Relaxed structures: amorphous Mg35Si30B27Al8 oxide

A learned potential made each cell by melting and quenching, and DFT then relaxed it at 0 K.

A cell of the glass, with its volume free (Al3B11Mg14O59Si12), relaxed in r2SCAN+rVV10:
99
Lattice="10.6 0 0 0 10.6 0 0 0 10.6" pbc="T T T"
Si 9.474 0.591 0.1
Mg 6.552 9.358 0.224
Mg 1.867 3.928 0.351
O 8.497 9.95 0.449
Mg 3.777 1.1 0.515
O 0.536 8.21 0.531
O 8.89 3.803 0.604
Si 8.458 5.368 0.681
O 7.172 7.704 1.097
O 3.614 7.995 1.205
Al 1.113 9.718 1.233
O 9.831 1.501 1.421
O 1.248 5.445 1.469
O 7.047 5.398 1.502
Mg 3.233 6.14 1.496
O 9.544 6.296 1.481
B 3.84 9.246 1.508
O 2.786 10.208 1.489
Mg 5.989 3.677 1.824
B 6.589 6.717 1.821
Mg 8.986 8.547 1.84
O 5.142 9.801 1.795
Si 8.895 2.735 1.936
O 7.363 2.214 2.074
B 0.227 6.065 2.053
O 4.492 2.076 2.161
O 2.212 2.893 2.26
B 3.558 3.112 2.297
O 4.103 4.385 2.297
Mg 5.964 0.93 2.588
O 0.015 9.772 2.554
O 5.708 6.829 2.829
O 9.662 3.52 3.063
O 0.33 6.639 3.325
O 7.779 9.045 3.341
Mg 5.828 8.662 3.542
Mg 0.796 3.02 3.581
O 3.003 6.428 3.604
O 6.171 4.059 3.899
Mg 4.728 5.467 3.895
B 7.752 10.178 4.099
Al 10.454 10.425 4.167
O 6.431 0.105 4.286
Si 1.586 6.274 4.289
O 8.819 0.209 4.595
O 0.623 1.35 4.751
O 1.33 4.704 4.849
B 6.638 3.368 4.919
O 0.578 9.232 5.169
O 7.889 3.064 5.32
O 5.146 8.31 5.32
B 1.669 8.606 5.505
O 1.583 7.169 5.699
O 2.908 9.128 5.729
O 3.714 4.562 5.77
O 5.611 2.803 5.866
Mg 5.996 0.747 6.085
B 4.103 8.503 6.076
Si 2.16 4.246 6.2
Si 0.662 1.665 6.368
O 1.929 2.7 6.427
O 6.006 5.301 6.482
Si 4.983 4.058 6.699
O 9.907 2.431 6.843
Si 8.257 2.49 6.826
O 7.448 1.16 7.23
O 7.891 6.531 7.217
O 4.762 10.583 7.268
O 0.976 0.515 7.405
B 6.594 6.165 7.35
O 4.015 7.823 7.396
O 1.872 5.103 7.516
Mg 2.227 7.045 7.693
O 10.101 5.321 7.908
O 7.854 3.505 8.033
O 4.542 3.739 8.173
B 5.05 7.764 8.343
Si 8.966 6.355 8.401
O 5.882 6.712 8.401
B 0.777 5.083 8.607
O 1.434 8.679 8.622
Al 1.53 10.425 8.844
Si 4.677 10.386 8.819
O 9.608 7.759 8.914
Mg 9.481 3.386 9.148
Mg 6.918 2.063 9.215
O 5.22 8.81 9.211
O 1.183 6.331 9.322
O 3.177 0.02 9.412
O 0.708 3.943 9.398
O 8.857 1.565 9.609
Si 0.489 7.769 9.598
O 8.279 5.743 9.736
Si 4.355 3.836 9.839
O 5.654 0.556 9.89
O 3.253 2.7 10.232
O 0.481 0.092 10.337
O 3.639 5.195 10.339
O 5.82 3.411 10.399

A cell of the glass, with its volume free (Al3B11Mg14O59Si12), relaxed in r2SCAN+rVV10:
99
Lattice="10.4608 0 0 0 10.4608 0 0 0 10.4608" pbc="T T T"
O 0.159 7.036 0.065
O 6.886 4.558 0.175
B 7.069 3.159 0.293
Si 4.798 9.888 0.271
Si 1.642 3.221 0.535
Si 1.416 6.139 0.455
Mg 2.023 10.111 0.476
O 3.658 8.728 0.557
Si 6.539 6.02 0.702
O 0.562 2.037 0.801
O 8.404 2.882 0.817
Si 9.423 1.691 0.942
O 4.96 6.188 0.943
O 0.927 4.631 1.031
O 6.023 2.668 1.299
O 3.005 2.965 1.352
Al 3.765 7.255 1.535
Mg 10.042 8.112 1.598
O 8.237 8.672 1.709
O 5.596 10.219 1.677
O 2.121 6.657 1.848
O 0.682 9.755 1.967
O 7.085 6.552 2.226
O 9.386 0.918 2.372
B 7.541 7.884 2.486
B 6.035 2.757 2.633
B 10.43 0.126 2.798
O 3.323 10.446 2.878
Si 4.905 0.267 3.033
Mg 0.787 5.305 3.049
O 9.984 6.791 2.971
O 5.083 1.912 3.243
O 4.259 7.703 3.2
Mg 3.388 2.958 3.356
O 6.775 3.593 3.374
O 7.03 8.262 3.762
O 4.348 4.911 3.858
Mg 5.871 6.385 3.906
O 0.409 0.241 4.106
O 2.09 4.234 4.085
Al 2.164 0.016 4.192
B 3.099 5.178 4.244
B 9.838 6.644 4.322
B 7.051 9.522 4.349
O 5.769 10.204 4.33
Si 3.524 7.725 4.633
O 2.821 1.572 4.772
O 10.317 5.493 4.848
O 2.607 6.382 4.779
Si 6.98 3.824 4.999
O 8.017 10.178 4.995
O 9.356 7.684 5.084
O 2.608 8.99 5.071
O 8.424 3.075 5.258
O 6.942 5.42 5.262
O 4.804 7.485 5.636
Mg 6.981 1.174 5.849
Mg 9.864 0.227 5.945
O 5.979 2.924 5.923
Mg 1.085 4.666 6.087
Si 2.629 1.613 6.389
B 9.714 7.838 6.406
O 1.413 0.604 6.654
O 2.539 3.156 6.811
O 10.392 8.966 6.772
Si 8.916 3.087 6.882
O 10.425 3.454 7.015
Mg 7.765 6.003 6.983
Mg 1.923 9.203 7.033
O 3.958 1.105 7.164
O 8.582 1.476 7.202
B 4.829 0.071 7.333
Si 4.96 7.767 7.257
O 6.148 0.303 7.378
O 9.406 6.919 7.365
O 4.252 9.263 7.411
O 7.852 4.126 7.586
O 2.299 5.349 7.641
O 6.557 7.693 7.571
Mg 6.047 3.383 7.927
O 1.908 7.666 8.137
Si 2.817 3.921 8.243
O 4.159 6.756 8.173
B 2.717 6.565 8.433
Mg 0.042 7.866 8.733
Mg 7.437 0.785 8.822
O 4.314 3.685 8.759
O 8.681 9.218 8.975
Al 7.145 8.35 9.155
O 1.869 3.272 9.402
O 6.617 2.396 9.568
B 9.622 10.02 9.619
O 6.018 9.568 9.721
O 0.461 9.706 9.668
O 2.588 6.066 9.843
O 9.032 0.701 10.148
O 7.243 6.963 10.089
O 3.809 0.643 10.301
Mg 4.531 2.508 10.401

A cell of the glass, with its volume free (Al3B11Mg14O59Si12), relaxed in r2SCAN+rVV10:
99
Lattice="10.5692 0 0 0 10.5692 0 0 0 10.5692" pbc="T T T"
B 1.184 7.341 0.016
O 4.178 6.407 0.166
O 1.719 8.617 0.329
O 4.312 0.889 0.379
O 7.78 10.335 0.352
O 4.826 9.156 0.58
B 0.804 1.589 0.688
O 10.032 1.658 0.839
O 0.462 6.729 1.023
B 4.179 10.273 1.006
O 4.665 3.951 1.17
O 7.235 7.929 1.242
Mg 3.356 7.88 1.415
O 1.578 2.37 1.525
O 6.599 5.706 1.578
Si 8.072 9.365 1.573
B 7.551 6.653 1.692
O 9.58 8.829 1.905
Si 10.137 7.324 2.226
O 3.434 10.049 2.179
Si 5.656 4.537 2.272
O 8.747 6.378 2.285
Mg 10.309 2.435 2.645
O 6.588 3.31 2.73
O 2.62 4.671 2.836
Al 2.459 2.992 2.949
O 7.558 10.157 2.918
O 3.072 7.036 3.108
O 3.743 1.887 3.362
O 9.174 3.731 3.423
O 4.884 5.336 3.457
B 3.331 5.675 3.49
Si 3.388 0.355 3.565
O 9.888 0.722 3.669
O 0.121 7.048 3.696
O 5.686 8.09 3.752
Si 7.699 3.306 3.911
Si 8.37 0.359 4.109
O 1.188 2.56 4.15
B 5.231 9.157 4.159
Mg 9.2 5.699 4.299
O 2.041 10.554 4.312
O 7.62 1.764 4.512
O 4.669 10.269 4.487
Mg 6.193 6.4 4.591
Mg 1.817 7.321 4.617
Al 0.655 0.914 4.853
O 7.326 4.569 4.862
O 2.952 5.644 5.005
O 8.02 7.199 4.966
O 8.462 9.904 5.349
Mg 0.732 3.532 5.79
O 10.214 5.116 5.888
Si 8.061 8.448 5.959
O 10.305 1.872 6.172
O 5.339 5.905 6.243
Si 3.853 5.297 6.328
O 1.877 8.336 6.268
O 4.078 3.628 6.489
O 6.507 8.703 6.464
O 0.553 10.397 6.463
Mg 6.761 4.706 6.693
B 1.394 9.377 6.961
B 9.662 5.204 7.098
B 10.369 0.92 7.164
B 3.142 2.956 7.323
O 9.033 8.228 7.256
Mg 5.458 1.728 7.377
O 1.858 3.368 7.35
O 8.35 5.511 7.452
O 3.047 5.849 7.579
O 6.758 3.097 7.702
Si 5.992 9.046 7.962
O 3.653 1.917 8.052
Mg 2.833 7.689 8.146
O 5.95 0.068 8.232
O 10.258 4.971 8.328
O 1.79 9.474 8.275
O 9.921 0.883 8.392
O 4.718 8.228 8.455
Mg 1.668 4.957 8.676
B 8.888 5.381 8.922
Si 8.811 8.125 8.875
O 7.165 8.446 9.022
Si 6.9 3.527 9.28
O 1.508 6.782 9.428
O 5.616 4.559 9.469
O 8.897 6.649 9.538
O 8.256 4.347 9.624
O 9.859 9.065 9.637
Al 0.903 9.768 9.748
O 2.966 4.027 9.861
Mg 8.809 1.2 9.976
Mg 3.051 2.011 9.959
O 7.011 2.148 10.081
Mg 6.079 0.457 10.217
Mg 5.643 7.637 10.231
O 1.435 0.807 10.316
Si 4.262 4.818 10.404

A cell of the glass, with its volume free (Al4B10Mg14O59Si12), relaxed in r2SCAN+rVV10:
99
Lattice="10.654 0 0 0 10.654 0 0 0 10.654" pbc="T T T"
O 2.441 0.944 0.097
O 9.508 2.431 0.146
O 6.652 2.927 0.205
O 4.861 6.945 0.571
Mg 2.842 7.783 0.586
O 9.009 8.469 0.614
B 0.632 4.488 0.798
B 7.116 10.157 0.938
Mg 5.364 8.775 1.026
O 7.875 0.646 1.076
Si 5.377 5.499 1.146
O 3.577 9.524 1.191
O 0.717 3.151 1.287
B 10.051 2.569 1.384
Si 3.204 0.439 1.481
O 0.893 5.506 1.6
O 6.929 5.519 1.636
O 4.417 1.367 1.865
O 6.877 9.407 2.06
O 4.444 4.69 2.193
O 2.702 7.224 2.408
Mg 8.824 8.84 2.472
O 1.959 0.575 2.576
O 9.637 2.234 2.598
Mg 2.607 5.244 2.73
Mg 0.152 6.881 2.877
O 0.108 8.81 2.871
Mg 7.894 1.226 3.009
Mg 4.718 2.803 3.029
O 8.842 6.857 3.006
Si 7.515 5.979 3.103
Mg 0.912 2.151 3.36
Al 1.17 9.975 3.531
O 2.287 3.568 3.607
O 6.246 6.814 3.678
O 6.571 2.488 3.777
Si 2.666 7.601 3.994
O 8.586 10.318 4.047
O 7.78 4.741 4.113
O 0.189 0.536 4.443
O 1.521 6.496 4.412
B 5.415 7.533 4.447
O 2.397 9.116 4.415
O 4.12 7.161 4.582
O 3.83 2.412 4.882
B 2.734 3.411 4.944
Si 7.071 3.518 4.931
B 9.677 10.581 4.89
O 5.909 8.68 5.028
O 4.973 0.429 5.281
O 3.231 4.72 5.557
O 9.988 5.308 5.64
O 5.792 4.185 5.717
Mg 7.928 9.061 5.727
B 4.347 1.522 5.773
O 1.574 3.04 5.764
B 9.153 6.24 5.753
Mg 1.231 5.229 5.902
O 8.374 7.206 5.933
O 8.015 2.783 6.007
Si 5.326 9.748 6.139
O 9.543 10.102 6.144
Si 4.595 4.975 6.46
O 1.721 0.137 6.881
O 4.029 9.271 6.938
Al 1.316 1.846 6.984
O 6.645 9.891 7.019
O 4.219 1.659 7.137
O 4.934 6.372 7.125
O 1.687 8.197 7.406
Si 2.573 9.578 7.512
O 10.362 1.839 7.619
Al 8.759 2.57 7.56
O 4.14 4.194 7.883
Mg 10.302 10.409 7.873
O 0.661 5.887 7.995
Si 3.774 2.68 8.321
O 9.141 4.134 8.274
O 2.168 2.497 8.462
O 7.953 1.446 8.733
Si 1.463 7.193 8.669
O 9.062 9.113 8.699
Mg 7.378 10.151 8.736
Si 10.032 5.257 8.931
Mg 4.511 6.02 9.003
O 2.759 9.874 9.119
O 9.154 6.502 9.433
O 0.624 0.262 9.5
O 2.794 6.794 9.468
O 4.676 2.426 9.626
Mg 0.557 2.261 9.711
B 1.919 0.096 9.806
O 0.559 7.923 9.809
Si 9.529 8.075 9.86
O 0.315 4.521 10.102
B 5.521 3.289 10.281
O 5.195 4.664 10.344
Al 7.902 1.843 10.437
O 6.464 9.869 10.416

A cell of the glass, with its volume free (Al3B11Mg14O59Si12), relaxed in r2SCAN+rVV10:
99
Lattice="10.5116 0 0 0 10.5116 0 0 0 10.5116" pbc="T T T"
O 4.405 2.978 0.004
Mg 1.447 6.301 0.09
O 6.47 4.25 0.396
Si 4.869 4.488 0.389
Si 7.77 5.253 0.487
O 9.324 8.71 0.803
Al 7.631 8.388 0.934
O 0.115 5.286 1.003
O 1.884 0.007 1.088
O 6.294 0.668 1.23
O 7.4 6.632 1.181
Mg 0.73 8.89 1.169
O 9.875 1.905 1.387
O 8.555 4.24 1.526
O 2.171 7.375 1.538
Mg 7.04 2.465 1.579
B 9.914 4.491 1.732
O 4.318 4.797 1.865
O 6.492 8.805 2.307
Mg 2.626 0.965 2.647
B 4.427 3.564 2.567
Si 5.922 10.368 2.565
O 3.268 2.942 2.926
O 5.621 3.027 2.878
Si 10.092 2.174 2.972
O 10.322 3.885 2.974
O 4.438 0.238 3.13
Si 1.903 7.319 3.109
O 0.788 8.623 3.181
O 9.088 10.185 3.287
O 0.982 1.711 3.535
Mg 7.083 7.237 3.624
O 9.007 7.484 3.568
O 8.662 1.938 3.705
Mg 1.762 3.93 3.729
O 1.297 5.941 3.651
Si 9.801 8.844 3.782
O 6.833 0.363 3.9
B 8.274 0.579 4.088
Mg 9.721 5.733 4.096
O 3.085 7.921 4.088
Mg 4.728 1.945 4.387
O 7.738 5.359 4.428
O 6.53 8.215 5.328
O 10.067 9.102 5.387
O 3.086 2.543 5.525
Si 3.062 8.634 5.539
O 8.443 0.336 5.59
O 6.354 3.274 5.656
O 1.233 4.04 5.688
O 3.082 10.176 5.721
Si 7.058 4.746 5.754
O 10.305 5.973 5.947
Mg 6.521 10.181 5.884
O 5.363 1.247 6.136
O 5.812 5.764 6.106
B 2.027 2.948 6.214
B 9.362 10.03 6.238
B 0.435 4.894 6.454
Si 5.837 7.326 6.478
O 4.255 7.866 6.498
B 6.174 2.261 6.616
O 1.995 7.84 6.563
Mg 0.044 7.838 6.785
Mg 3.489 1.058 7.047
O 8.063 4.668 7.044
O 1.672 2.403 7.403
O 3.207 5.877 7.375
B 3.075 7.277 7.428
O 9.589 9.86 7.519
O 6.739 2.218 7.827
O 0.158 4.625 7.77
O 6.391 9.831 7.828
Al 9.148 5.678 8.03
O 6.424 7.46 7.991
O 3.998 3.493 8.235
O 9.491 7.306 8.255
B 6.647 8.72 8.547
Mg 8.056 3.275 8.66
Si 3.434 4.96 8.665
O 3.116 7.873 8.698
Al 1.052 3.301 8.846
O 4.412 1.237 8.876
O 2.249 10.102 8.985
B 4.223 2.503 9.224
B 2.145 8.732 9.158
Mg 6.328 0.705 9.335
O 9.924 2.86 9.339
Mg 9.562 8.949 9.323
O 2.027 4.758 9.458
O 8.377 5.122 9.528
O 4.462 5.579 9.784
O 1.059 8.202 9.79
O 7.143 8.903 9.817
O 10.406 0.346 9.925
O 1.85 2.131 9.957
Si 1.573 0.583 10.127
O 7.91 1.746 10.158
Si 9.507 1.659 10.346

A cell of the glass, with its volume free (Al3B11Mg14O59Si12), relaxed in r2SCAN+rVV10:
99
Lattice="10.4666 0 0 0 10.4666 0 0 0 10.4666" pbc="T T T"
B 3.757 0.731 0.225
B 8.479 2.202 0.198
O 1.321 2.493 0.231
O 3.297 7.961 0.249
O 3.964 2.037 0.269
B 6.417 9.258 0.328
O 7.787 9.409 0.533
O 0.028 4.748 0.556
Al 1.302 5.872 0.942
Mg 0.364 0.958 0.996
O 6.001 4.295 1.241
O 9.072 1.756 1.335
O 5.735 8.618 1.388
Si 4.054 8.75 1.406
O 3.779 10.381 1.352
Mg 2.788 2.932 1.54
O 2.706 5.018 1.603
O 1.052 7.197 2.04
O 1.587 1.083 2.536
Mg 6.647 5.24 2.68
Mg 7.351 8.952 2.668
O 6.993 0.762 2.921
O 7.66 6.881 2.936
O 3.625 8.501 2.931
Si 3.347 5.075 3.12
Mg 8.562 2.086 3.154
B 5.823 1.067 3.29
O 4.8 5.743 3.379
O 3.259 3.507 3.462
O 8.137 3.997 3.472
Mg 3.096 10.352 3.544
Si 1.107 7.041 3.62
O 4.658 1.24 3.723
B 1.32 1.563 3.796
O 8.909 8.863 3.927
O 0.217 2.383 4.048
O 2.306 5.985 4.087
O 10.144 6.452 4.108
Si 8.719 7.253 4.093
Mg 4.718 7.491 4.19
O 6.197 8.806 4.301
O 1.346 8.44 4.464
B 7.743 4.021 4.746
O 2.134 1.158 4.801
O 6.494 3.501 5.017
O 8.904 1.387 5.079
Mg 3.496 2.533 5.109
B 10.019 2.113 5.278
B 5.927 9.638 5.323
O 8.163 6.896 5.611
O 4.546 9.793 5.57
Mg 8.773 9.93 5.564
O 8.487 4.519 5.831
O 3.777 7.329 5.954
Si 1.064 8.52 6.087
O 6.871 10.279 6.081
O 2.09 4.195 6.265
B 8.593 5.826 6.347
O 10.406 2.578 6.506
Al 2.655 5.911 6.534
Si 6.029 3.467 6.592
Si 3.796 8.817 6.642
O 10.207 9.199 6.615
O 4.569 2.847 6.653
O 1.227 6.99 6.701
O 2.293 9.462 6.658
O 6.048 5.024 7.077
Si 1.295 3.182 7.252
O 7.166 2.554 7.376
Al 6.89 0.792 7.622
O 9.06 5.879 7.616
O 2.127 1.949 7.871
Mg 8.694 3.801 8.019
O 3.585 5.608 7.971
O 5.23 0.763 8.114
O 4.492 8.903 8.05
Si 5.115 5.455 8.412
Mg 0.174 7.187 8.444
Mg 1.614 0.025 8.509
O 0.597 4.021 8.5
O 8.133 10.455 8.509
Mg 4.027 2.296 8.587
B 4.751 10.077 8.817
O 1.649 8.628 8.996
Mg 7.757 6.531 9.079
O 5.197 3.942 9.221
O 5.851 6.638 9.153
O 9.047 8 9.277
O 3.456 0.116 9.475
O 7.698 4.651 9.563
Si 8.886 9.57 9.638
O 9.356 2.666 9.651
O 1.577 6.539 9.839
B 2.222 7.77 9.829
O 5.732 9.779 9.823
Si 0.273 3.51 10.045
O 10.285 10.295 10.013
Si 6.498 3.84 10.294
O 7.133 2.293 10.433
